Relaxed structures from a DFT study of interstitial S at the 1/2⟨110⟩ edge dislocation in Cu (Fm-3m)

They can include metastable forms and reference structures, such as a clean host or a free molecule. Learned potentials proposed many of the starting structures, and made any amorphous part.

The defect in the dipole's cell (Cu744S), relaxed in PBEsol with the first 508 atoms held:
745
Lattice="39.2928 0 0 0.0652 24.6673 2.1821 0 0 8.7284" pbc="T T T"
Cu 5.089 1.185 0.643
Cu 7.713 1.241 0.63
Cu 12.999 1.242 0.629
Cu 15.63 1.194 0.639
Cu 10.354 1.254 0.627
Cu 18.799 7.198 0.646
Cu 20.872 0.974 0.684
Cu 39.145 0.963 0.687
Cu 2.47 1.083 0.664
Cu 18.251 1.096 0.66
Cu 4.413 7.314 0.707
Cu 16.393 7.328 0.745
Cu 6.801 7.376 0.841
Cu 14.007 7.36 0.882
Cu 9.194 7.347 0.952
Cu 11.606 7.337 0.968
Cu 11.69 3.262 1.247
Cu 1.09 3.043 1.344
Cu 19.637 3.057 1.338
Cu 3.714 3.163 1.313
Cu 6.355 3.248 1.277
Cu 14.358 3.248 1.267
Cu 17.007 3.177 1.303
Cu 9.016 3.266 1.251
Cu 25.071 9.005 1.345
Cu 27.552 8.967 1.328
Cu 30.038 8.955 1.322
Cu 32.524 8.962 1.328
Cu 35.009 8.998 1.342
Cu 22.25 2.94 1.364
Cu 37.776 2.931 1.367
Cu 22.6 9.085 1.366
Cu 37.483 9.075 1.36
Cu 0.648 9.191 1.385
Cu 20.147 9.207 1.397
Cu 3.089 9.328 1.43
Cu 17.708 9.346 1.448
Cu 5.526 9.432 1.498
Cu 15.269 9.433 1.52
Cu 0.508 15.44 1.487
Cu 20.303 15.45 1.482
Cu 2.964 15.559 1.514
Cu 5.437 15.64 1.531
Cu 15.375 15.643 1.532
Cu 17.848 15.568 1.511
Cu 7.921 15.679 1.546
Cu 12.893 15.679 1.548
Cu 10.399 9.442 1.607
Cu 12.832 9.444 1.587
Cu 7.966 9.455 1.571
Cu 10.407 15.689 1.554
Cu 10.356 5.27 1.825
Cu 13.034 5.269 1.841
Cu 4.961 5.233 1.935
Cu 15.742 5.24 1.909
Cu 7.671 5.276 1.856
Cu 21.044 5.02 2.031
Cu 38.989 5.01 2.039
Cu 2.3 5.124 2.001
Cu 18.425 5.138 1.986
Cu 28.745 4.833 2.072
Cu 31.298 4.831 2.073
Cu 23.625 4.925 2.056
Cu 26.189 4.862 2.068
Cu 33.853 4.858 2.071
Cu 36.414 4.918 2.061
Cu 23.883 11.112 2.106
Cu 21.429 11.22 2.137
Cu 38.665 11.208 2.132
Cu 1.818 11.341 2.164
Cu 18.982 11.357 2.171
Cu 4.266 11.46 2.203
Cu 6.72 11.522 2.248
Cu 16.533 11.468 2.212
Cu 1.288 23.669 2.191
Cu 19.561 23.681 2.189
Cu 3.9 23.779 2.171
Cu 16.947 23.789 2.17
Cu 6.506 23.856 2.16
Cu 9.114 23.892 2.158
Cu 11.727 23.894 2.159
Cu 14.338 23.862 2.16
Cu 9.175 11.532 2.286
Cu 11.625 11.528 2.291
Cu 14.078 11.518 2.26
Cu 1.626 17.575 2.27
Cu 19.193 17.585 2.266
Cu 4.123 17.67 2.273
Cu 6.636 17.729 2.274
Cu 14.188 17.732 2.275
Cu 16.699 17.677 2.273
Cu 9.154 17.755 2.276
Cu 11.671 17.755 2.277
Cu 3.779 1.138 2.835
Cu 6.399 1.22 2.817
Cu 14.316 1.224 2.814
Cu 16.941 1.15 2.831
Cu 9.031 1.251 2.81
Cu 11.678 1.251 2.809
Cu 24.998 6.94 2.784
Cu 27.512 6.899 2.781
Cu 30.03 6.886 2.78
Cu 32.547 6.896 2.782
Cu 35.064 6.934 2.784
Cu 22.495 7.017 2.787
Cu 37.572 7.008 2.784
Cu 0.765 7.115 2.794
Cu 20.02 7.13 2.805
Cu 3.209 7.248 2.841
Cu 22.18 0.915 2.877
Cu 37.838 0.906 2.879
Cu 1.16 1.023 2.858
Cu 19.562 1.036 2.854
Cu 17.591 7.269 2.869
Cu 0.561 13.357 2.907
Cu 20.244 13.369 2.907
Cu 3.01 13.484 2.937
Cu 17.794 13.494 2.938
Cu 5.608 7.36 2.953
Cu 15.2 7.36 2.996
Cu 5.47 13.57 2.965
Cu 7.936 13.607 2.993
Cu 10.403 13.612 3.007
Cu 12.869 13.604 2.997
Cu 15.334 13.572 2.97
Cu 2.738 19.674 3.008
Cu 18.099 19.684 3.009
Cu 5.306 19.753 2.991
Cu 7.864 19.8 2.985
Cu 10.417 19.815 2.985
Cu 12.971 19.803 2.987
Cu 15.529 19.76 2.993
Cu 12.81 7.347 3.118
Cu 7.995 7.365 3.088
Cu 10.399 7.336 3.155
Cu 7.683 3.263 3.444
Cu 10.353 3.264 3.428
Cu 13.026 3.259 3.437
Cu 20.946 2.996 3.534
Cu 39.077 2.984 3.539
Cu 2.4 3.104 3.512
Cu 18.324 3.12 3.504
Cu 5.032 3.214 3.477
Cu 15.685 3.222 3.467
Cu 23.833 9.04 3.537
Cu 26.311 8.982 3.518
Cu 28.795 8.958 3.506
Cu 31.281 8.956 3.506
Cu 33.767 8.975 3.517
Cu 36.248 9.031 3.533
Cu 23.549 2.892 3.555
Cu 36.479 2.884 3.558
Cu 21.371 9.142 3.562
Cu 38.715 9.129 3.553
Cu 1.87 9.259 3.587
Cu 18.926 9.278 3.602
Cu 4.307 9.389 3.643
Cu 14.05 9.445 3.74
Cu 16.489 9.4 3.664
Cu 6.747 9.452 3.719
Cu 1.733 15.503 3.684
Cu 19.077 15.513 3.68
Cu 4.199 15.605 3.705
Cu 16.613 15.611 3.704
Cu 6.678 15.664 3.721
Cu 9.164 15.687 3.733
Cu 11.65 15.686 3.735
Cu 14.135 15.665 3.723
Cu 1.356 21.648 3.703
Cu 19.487 21.659 3.703
Cu 3.956 21.751 3.683
Cu 6.545 21.821 3.673
Cu 14.296 21.827 3.674
Cu 16.885 21.76 3.683
Cu 9.128 21.856 3.671
Cu 11.711 21.858 3.672
Cu 9.183 9.448 3.778
Cu 11.615 9.441 3.786
Cu 9.018 5.274 4.016
Cu 11.693 5.269 4.009
Cu 17.093 5.196 4.133
Cu 6.315 5.265 4.074
Cu 14.385 5.262 4.051
Cu 24.909 4.889 4.246
Cu 35.132 4.884 4.25
Cu 22.338 4.968 4.228
Cu 37.699 4.961 4.234
Cu 0.993 5.065 4.204
Cu 19.741 5.077 4.194
Cu 3.622 5.183 4.154
Cu 27.468 4.844 4.253
Cu 30.021 4.828 4.255
Cu 32.575 4.841 4.255
Cu 37.438 11.149 4.3
Cu 22.654 11.16 4.304
Cu 0.595 11.273 4.329
Cu 20.205 11.288 4.336
Cu 5.203 23.822 4.347
Cu 15.642 23.831 4.346
Cu 7.809 23.879 4.34
Cu 10.42 23.897 4.341
Cu 13.033 23.882 4.341
Cu 3.041 11.406 4.365
Cu 17.758 11.419 4.373
Cu 5.492 11.499 4.407
Cu 15.305 11.501 4.418
Cu 20.87 23.62 4.383
Cu 39.272 23.609 4.384
Cu 2.595 23.727 4.363
Cu 18.253 23.739 4.361
Cu 7.948 11.531 4.452
Cu 10.4 11.53 4.475
Cu 12.851 11.526 4.461
Cu 2.872 17.626 4.455
Cu 17.949 17.636 4.453
Cu 5.379 17.704 4.455
Cu 7.895 17.745 4.457
Cu 12.93 17.747 4.459
Cu 15.445 17.709 4.456
Cu 10.413 17.758 4.459
Cu 20.872 0.974 5.048
Cu 2.47 1.083 5.029
Cu 18.251 1.096 5.024
Cu 5.089 1.185 5.007
Cu 7.713 1.241 4.994
Cu 12.999 1.242 4.993
Cu 15.63 1.194 5.003
Cu 10.354 1.254 4.991
Cu 26.254 6.915 4.964
Cu 28.771 6.889 4.962
Cu 31.288 6.888 4.963
Cu 33.806 6.911 4.966
Cu 23.744 6.974 4.967
Cu 36.32 6.966 4.966
Cu 21.253 7.069 4.975
Cu 38.819 7.058 4.969
Cu 1.993 7.179 4.992
Cu 18.799 7.198 5.011
Cu 39.145 0.963 5.051
Cu 4.413 7.314 5.071
Cu 16.393 7.328 5.109
Cu 21.467 13.3 5.072
Cu 38.631 13.289 5.072
Cu 1.784 13.423 5.105
Cu 19.02 13.436 5.105
Cu 4.239 13.533 5.133
Cu 16.565 13.54 5.136
Cu 6.801 7.376 5.206
Cu 14.007 7.36 5.246
Cu 6.703 13.594 5.162
Cu 9.17 13.612 5.185
Cu 11.636 13.61 5.187
Cu 14.101 13.593 5.167
Cu 1.447 19.623 5.204
Cu 19.391 19.634 5.205
Cu 4.023 19.717 5.18
Cu 16.812 19.727 5.182
Cu 6.586 19.781 5.169
Cu 9.141 19.811 5.166
Cu 11.694 19.812 5.167
Cu 14.249 19.785 5.171
Cu 9.194 7.347 5.316
Cu 11.606 7.337 5.332
Cu 6.355 3.248 5.641
Cu 14.358 3.248 5.632
Cu 9.016 3.266 5.615
Cu 11.69 3.262 5.612
Cu 22.25 2.94 5.728
Cu 37.776 2.931 5.731
Cu 1.09 3.043 5.708
Cu 19.637 3.057 5.702
Cu 3.714 3.163 5.677
Cu 17.007 3.177 5.668
Cu 25.071 9.005 5.709
Cu 27.552 8.967 5.693
Cu 30.038 8.955 5.686
Cu 32.524 8.962 5.692
Cu 35.009 8.998 5.707
Cu 22.6 9.085 5.73
Cu 37.483 9.075 5.724
Cu 0.648 9.191 5.75
Cu 20.147 9.207 5.761
Cu 3.089 9.328 5.794
Cu 17.708 9.346 5.812
Cu 20.303 15.45 5.846
Cu 5.526 9.432 5.862
Cu 15.269 9.433 5.884
Cu 7.966 9.455 5.936
Cu 0.508 15.44 5.851
Cu 2.964 15.559 5.878
Cu 5.437 15.64 5.896
Cu 15.375 15.643 5.896
Cu 17.848 15.568 5.875
Cu 7.921 15.679 5.91
Cu 10.407 15.689 5.918
Cu 12.893 15.679 5.912
Cu 2.658 21.703 5.874
Cu 18.184 21.713 5.874
Cu 5.251 21.791 5.859
Cu 7.837 21.843 5.854
Cu 13.003 21.847 5.855
Cu 15.589 21.798 5.86
Cu 10.42 21.861 5.854
Cu 10.399 9.442 5.971
Cu 12.832 9.444 5.951
Cu 7.671 5.276 6.22
Cu 10.356 5.27 6.189
Cu 13.034 5.268 6.205
Cu 18.425 5.138 6.35
Cu 4.961 5.233 6.299
Cu 15.742 5.24 6.273
Cu 28.745 4.833 6.436
Cu 31.298 4.831 6.437
Cu 23.625 4.925 6.421
Cu 26.189 4.862 6.432
Cu 33.853 4.858 6.435
Cu 36.414 4.918 6.425
Cu 21.044 5.02 6.395
Cu 38.989 5.01 6.403
Cu 2.3 5.124 6.365
Cu 23.883 11.112 6.471
Cu 21.429 11.22 6.501
Cu 38.665 11.208 6.496
Cu 1.818 11.341 6.528
Cu 18.982 11.357 6.535
Cu 3.9 23.779 6.536
Cu 16.947 23.789 6.534
Cu 6.506 23.856 6.524
Cu 9.114 23.892 6.523
Cu 11.727 23.894 6.523
Cu 14.338 23.862 6.525
Cu 4.266 11.46 6.567
Cu 6.72 11.522 6.612
Cu 9.175 11.532 6.65
Cu 14.078 11.518 6.624
Cu 16.533 11.468 6.577
Cu 1.626 17.575 6.634
Cu 19.193 17.585 6.631
Cu 4.123 17.67 6.637
Cu 6.636 17.729 6.638
Cu 14.188 17.732 6.639
Cu 16.699 17.677 6.637
Cu 9.154 17.755 6.641
Cu 11.671 17.755 6.642
Cu 1.288 23.669 6.555
Cu 19.561 23.681 6.553
Cu 11.625 11.528 6.655
Cu 24.998 6.94 7.148
Cu 27.512 6.899 7.145
Cu 30.03 6.886 7.144
Cu 32.547 6.896 7.146
Cu 35.064 6.934 7.148
Cu 37.572 7.008 7.148
Cu 22.18 0.915 7.241
Cu 37.838 0.906 7.243
Cu 1.16 1.023 7.222
Cu 19.562 1.036 7.218
Cu 3.779 1.138 7.199
Cu 6.399 1.22 7.181
Cu 14.316 1.224 7.178
Cu 16.941 1.15 7.195
Cu 9.031 1.251 7.173
Cu 11.678 1.251 7.173
Cu 22.495 7.017 7.151
Cu 0.765 7.115 7.157
Cu 20.02 7.13 7.168
Cu 3.209 7.248 7.204
Cu 17.591 7.269 7.233
Cu 5.608 7.36 7.316
Cu 0.561 13.357 7.271
Cu 20.244 13.369 7.271
Cu 3.01 13.484 7.302
Cu 17.794 13.494 7.303
Cu 5.47 13.57 7.33
Cu 15.334 13.572 7.334
Cu 7.864 19.8 7.349
Cu 10.417 19.815 7.349
Cu 15.2 7.36 7.36
Cu 7.936 13.607 7.357
Cu 10.403 13.612 7.371
Cu 12.869 13.604 7.362
Cu 2.738 19.674 7.372
Cu 18.099 19.684 7.374
Cu 5.306 19.753 7.355
Cu 12.971 19.803 7.351
Cu 15.529 19.76 7.357
Cu 10.399 7.336 7.519
Cu 12.809 7.347 7.482
Cu 7.995 7.365 7.452
Cu 5.032 3.214 7.841
Cu 15.685 3.222 7.83
Cu 7.683 3.263 7.808
Cu 10.353 3.264 7.792
Cu 13.026 3.259 7.801
Cu 23.549 2.892 7.919
Cu 36.479 2.884 7.921
Cu 20.946 2.996 7.898
Cu 39.077 2.984 7.902
Cu 2.4 3.104 7.875
Cu 18.324 3.12 7.868
Cu 23.833 9.04 7.901
Cu 26.311 8.982 7.882
Cu 28.795 8.958 7.869
Cu 31.281 8.956 7.869
Cu 33.767 8.975 7.881
Cu 36.248 9.031 7.896
Cu 21.371 9.142 7.926
Cu 38.715 9.129 7.917
Cu 1.87 9.259 7.951
Cu 18.926 9.278 7.965
Cu 4.307 9.389 8.007
Cu 16.489 9.4 8.028
Cu 1.733 15.503 8.049
Cu 19.077 15.513 8.045
Cu 3.956 21.751 8.048
Cu 6.545 21.821 8.037
Cu 14.296 21.827 8.038
Cu 16.885 21.76 8.048
Cu 9.128 21.856 8.036
Cu 11.711 21.858 8.036
Cu 9.183 9.448 8.142
Cu 14.05 9.445 8.104
Cu 6.747 9.452 8.083
Cu 4.199 15.605 8.07
Cu 16.613 15.611 8.069
Cu 6.678 15.664 8.086
Cu 9.164 15.687 8.098
Cu 11.65 15.686 8.099
Cu 14.135 15.665 8.088
Cu 1.356 21.648 8.067
Cu 19.487 21.659 8.067
Cu 11.615 9.441 8.15
Cu 6.315 5.265 8.438
Cu 9.018 5.274 8.38
Cu 11.693 5.269 8.373
Cu 14.385 5.262 8.414
Cu 3.622 5.183 8.518
Cu 17.093 5.196 8.497
Cu 27.468 4.844 8.616
Cu 30.021 4.828 8.618
Cu 32.575 4.841 8.619
Cu 24.909 4.889 8.609
Cu 35.132 4.884 8.613
Cu 22.338 4.968 8.592
Cu 37.699 4.961 8.597
Cu 0.993 5.065 8.568
Cu 19.741 5.077 8.558
Cu 37.438 11.149 8.663
Cu 22.654 11.16 8.668
Cu 0.595 11.273 8.693
Cu 20.205 11.288 8.699
Cu 3.041 11.406 8.729
Cu 17.758 11.419 8.737
Cu 20.87 23.62 8.748
Cu 39.272 23.609 8.749
Cu 2.595 23.727 8.727
Cu 18.253 23.739 8.725
Cu 5.203 23.822 8.711
Cu 15.642 23.831 8.711
Cu 7.809 23.879 8.705
Cu 10.42 23.897 8.706
Cu 13.033 23.882 8.706
Cu 5.492 11.499 8.771
Cu 7.948 11.531 8.816
Cu 10.4 11.53 8.839
Cu 12.851 11.526 8.825
Cu 15.305 11.501 8.782
Cu 2.872 17.626 8.82
Cu 17.949 17.636 8.818
Cu 5.379 17.704 8.82
Cu 7.895 17.745 8.822
Cu 12.93 17.747 8.823
Cu 15.445 17.709 8.821
Cu 10.413 17.758 8.824
Cu 26.254 6.915 9.328
Cu 28.771 6.889 9.326
Cu 31.288 6.888 9.327
Cu 33.806 6.911 9.329
Cu 23.744 6.974 9.331
Cu 36.32 6.966 9.33
Cu 21.253 7.069 9.338
Cu 38.819 7.058 9.332
Cu 1.993 7.179 9.356
Cu 21.467 13.3 9.436
Cu 38.631 13.289 9.437
Cu 1.784 13.423 9.47
Cu 19.02 13.436 9.47
Cu 4.239 13.533 9.498
Cu 16.565 13.54 9.501
Cu 6.703 13.594 9.527
Cu 9.17 13.612 9.549
Cu 14.101 13.593 9.532
Cu 4.023 19.717 9.545
Cu 16.812 19.727 9.546
Cu 6.586 19.781 9.534
Cu 9.141 19.811 9.531
Cu 11.694 19.812 9.532
Cu 14.249 19.785 9.536
Cu 11.636 13.61 9.552
Cu 1.447 19.623 9.568
Cu 19.391 19.634 9.57
Cu 2.658 21.703 10.239
Cu 18.184 21.713 10.239
Cu 5.251 21.791 10.224
Cu 7.837 21.843 10.218
Cu 13.003 21.847 10.22
Cu 15.589 21.798 10.224
Cu 10.42 21.861 10.219
Cu 28.718 0.723 0.683
Cu 31.304 0.722 0.683
Cu 26.105 0.791 0.69
Cu 33.917 0.788 0.691
Cu 23.489 0.876 0.695
Cu 36.531 0.868 0.696
Cu 27.609 15.157 1.349
Cu 27.443 2.794 1.372
Cu 30.015 2.771 1.375
Cu 32.587 2.791 1.373
Cu 24.853 2.856 1.371
Cu 35.177 2.851 1.373
Cu 25.177 15.225 1.396
Cu 32.496 15.15 1.354
Cu 34.928 15.218 1.4
Cu 22.744 15.324 1.447
Cu 37.36 15.315 1.451
Cu 28.855 17.211 1.988
Cu 31.255 17.202 1.996
Cu 26.34 11.043 2.083
Cu 28.808 11.01 2.068
Cu 31.282 11.008 2.069
Cu 33.753 11.036 2.083
Cu 36.213 11.105 2.105
Cu 26.473 17.275 2.094
Cu 33.636 17.269 2.102
Cu 36.033 17.345 2.191
Cu 24.077 17.351 2.184
Cu 21.65 17.461 2.238
Cu 38.461 17.453 2.244
Cu 30.072 23.303 2.172
Cu 27.423 23.389 2.202
Cu 32.726 23.391 2.203
Cu 24.787 23.479 2.209
Cu 35.358 23.473 2.209
Cu 22.169 23.576 2.209
Cu 37.974 23.566 2.21
Cu 25.134 13.144 2.839
Cu 27.588 13.077 2.809
Cu 30.05 13.054 2.796
Cu 32.512 13.072 2.811
Cu 34.965 13.137 2.84
Cu 30.012 0.723 2.869
Cu 32.607 0.75 2.867
Cu 24.791 0.84 2.88
Cu 27.415 0.753 2.867
Cu 35.229 0.834 2.881
Cu 22.69 13.244 2.875
Cu 37.409 13.235 2.876
Cu 27.958 19.32 2.907
Cu 32.164 19.316 2.907
Cu 25.637 19.388 3.042
Cu 34.489 19.383 3.041
Cu 23.166 19.477 3.032
Cu 36.963 19.468 3.031
Cu 0.195 19.567 3.023
Cu 20.641 19.577 3.024
S 30.06 19.073 3.298
Cu 28.827 15.104 3.506
Cu 31.277 15.1 3.509
Cu 26.392 15.17 3.547
Cu 26.151 2.821 3.554
Cu 28.729 2.78 3.557
Cu 31.302 2.779 3.558
Cu 33.879 2.817 3.555
Cu 33.713 15.165 3.552
Cu 23.963 15.269 3.604
Cu 36.14 15.262 3.609
Cu 21.528 15.386 3.65
Cu 38.576 15.377 3.655
Cu 30.069 21.319 3.727
Cu 24.643 21.483 3.741
Cu 35.495 21.476 3.74
Cu 22.06 21.56 3.725
Cu 38.077 21.55 3.725
Cu 27.278 21.423 3.774
Cu 32.865 21.418 3.77
Cu 30.045 11.005 4.25
Cu 27.653 17.194 4.235
Cu 32.453 17.188 4.242
Cu 27.574 11.022 4.258
Cu 32.517 11.017 4.258
Cu 25.109 11.074 4.277
Cu 34.982 11.066 4.276
Cu 30.052 17.069 4.253
Cu 25.283 17.294 4.329
Cu 34.823 17.291 4.338
Cu 22.877 17.408 4.399
Cu 37.233 17.401 4.405
Cu 0.389 17.513 4.442
Cu 20.43 17.522 4.438
Cu 31.389 23.349 4.37
Cu 28.758 23.351 4.371
Cu 23.468 23.536 4.397
Cu 26.081 23.458 4.395
Cu 34.064 23.453 4.396
Cu 36.675 23.528 4.397
Cu 28.711 0.727 5.049
Cu 31.312 0.727 5.049
Cu 26.364 13.11 5.007
Cu 28.82 13.064 4.986
Cu 31.279 13.061 4.987
Cu 33.735 13.104 5.008
Cu 23.912 13.189 5.039
Cu 36.187 13.181 5.04
Cu 26.104 0.787 5.054
Cu 33.918 0.783 5.054
Cu 23.486 0.875 5.062
Cu 36.534 0.867 5.064
Cu 24.496 19.43 5.227
Cu 35.637 19.424 5.226
Cu 21.923 19.527 5.213
Cu 38.207 19.517 5.213
Cu 32.917 19.348 5.33
Cu 27.23 19.353 5.343
Cu 30.067 19.308 5.575
Cu 27.441 2.792 5.738
Cu 30.015 2.767 5.741
Cu 32.589 2.79 5.739
Cu 35.177 2.849 5.737
Cu 24.852 2.855 5.736
Cu 27.619 15.148 5.712
Cu 30.051 15.112 5.711
Cu 32.485 15.142 5.716
Cu 25.18 15.212 5.76
Cu 34.923 15.207 5.764
Cu 22.746 15.324 5.811
Cu 37.357 15.316 5.816
Cu 28.69 21.339 5.932
Cu 31.455 21.335 5.927
Cu 25.979 21.412 5.906
Cu 34.16 21.408 5.905
Cu 23.364 21.509 5.914
Cu 36.774 21.502 5.914
Cu 0.071 21.601 5.9
Cu 20.773 21.611 5.901
Cu 26.342 11.045 6.449
Cu 28.81 11.014 6.436
Cu 31.28 11.011 6.436
Cu 33.75 11.038 6.449
Cu 28.847 17.236 6.379
Cu 31.257 17.226 6.383
Cu 36.213 11.104 6.469
Cu 26.479 17.242 6.456
Cu 33.626 17.238 6.466
Cu 24.086 17.348 6.547
Cu 36.021 17.343 6.555
Cu 21.657 17.462 6.603
Cu 38.454 17.454 6.609
Cu 30.075 23.344 6.554
Cu 27.417 23.389 6.552
Cu 32.728 23.387 6.552
Cu 24.782 23.479 6.578
Cu 35.363 23.473 6.578
Cu 22.167 23.576 6.577
Cu 37.976 23.566 6.578
Cu 27.411 0.748 7.235
Cu 30.011 0.706 7.233
Cu 32.612 0.748 7.235
Cu 24.797 0.829 7.239
Cu 35.223 0.823 7.24
Cu 25.137 13.143 7.204
Cu 27.593 13.089 7.176
Cu 30.049 13.07 7.169
Cu 32.506 13.083 7.178
Cu 34.962 13.136 7.205
Cu 22.69 13.244 7.239
Cu 37.408 13.235 7.24
Cu 25.783 19.379 7.372
Cu 34.348 19.374 7.371
Cu 23.204 19.472 7.389
Cu 36.926 19.464 7.389
Cu 0.189 19.566 7.386
Cu 20.648 19.577 7.387
Cu 28.643 19.34 7.603
Cu 31.51 19.335 7.585
Cu 26.15 2.82 7.918
Cu 28.73 2.775 7.92
Cu 31.301 2.775 7.92
Cu 33.881 2.816 7.919
Cu 28.835 15.14 7.883
Cu 31.27 15.137 7.885
Cu 26.396 15.172 7.917
Cu 33.708 15.167 7.922
Cu 23.965 15.269 7.969
Cu 36.139 15.263 7.973
Cu 21.527 15.385 8.013
Cu 38.577 15.376 8.018
Cu 30.078 21.324 8.095
Cu 27.303 21.364 8.056
Cu 32.837 21.364 8.057
Cu 35.462 21.448 8.093
Cu 24.678 21.454 8.095
Cu 38.065 21.544 8.088
Cu 22.072 21.553 8.089
Cu 30.053 17.252 8.514
Cu 27.575 11.029 8.623
Cu 30.045 11.013 8.615
Cu 32.516 11.024 8.623
Cu 25.109 11.074 8.641
Cu 34.982 11.066 8.64
Cu 27.676 17.216 8.583
Cu 32.43 17.211 8.593
Cu 25.292 17.302 8.683
Cu 34.816 17.297 8.691
Cu 28.739 23.349 8.724
Cu 31.409 23.352 8.726
Cu 22.876 17.403 8.762
Cu 37.234 17.395 8.768
Cu 0.392 17.511 8.804
Cu 20.428 17.52 8.8
Cu 26.104 23.427 8.751
Cu 34.042 23.424 8.751
Cu 23.479 23.522 8.759
Cu 36.665 23.514 8.759
Cu 26.363 13.113 9.372
Cu 28.82 13.081 9.352
Cu 31.279 13.078 9.354
Cu 33.737 13.107 9.373
Cu 23.912 13.191 9.404
Cu 36.187 13.182 9.405
Cu 26.994 19.342 9.477
Cu 33.133 19.338 9.478
Cu 24.457 19.423 9.562
Cu 35.671 19.416 9.562
Cu 21.918 19.523 9.568
Cu 38.211 19.513 9.568
Cu 30.092 19.37 9.695
Cu 30.052 15.145 10.053
Cu 28.614 21.323 10.218
Cu 31.533 21.332 10.224
Cu 25.991 21.408 10.291
Cu 34.151 21.404 10.288
Cu 23.37 21.506 10.276
Cu 36.768 21.497 10.275
Cu 0.068 21.6 10.262
Cu 20.776 21.61 10.263
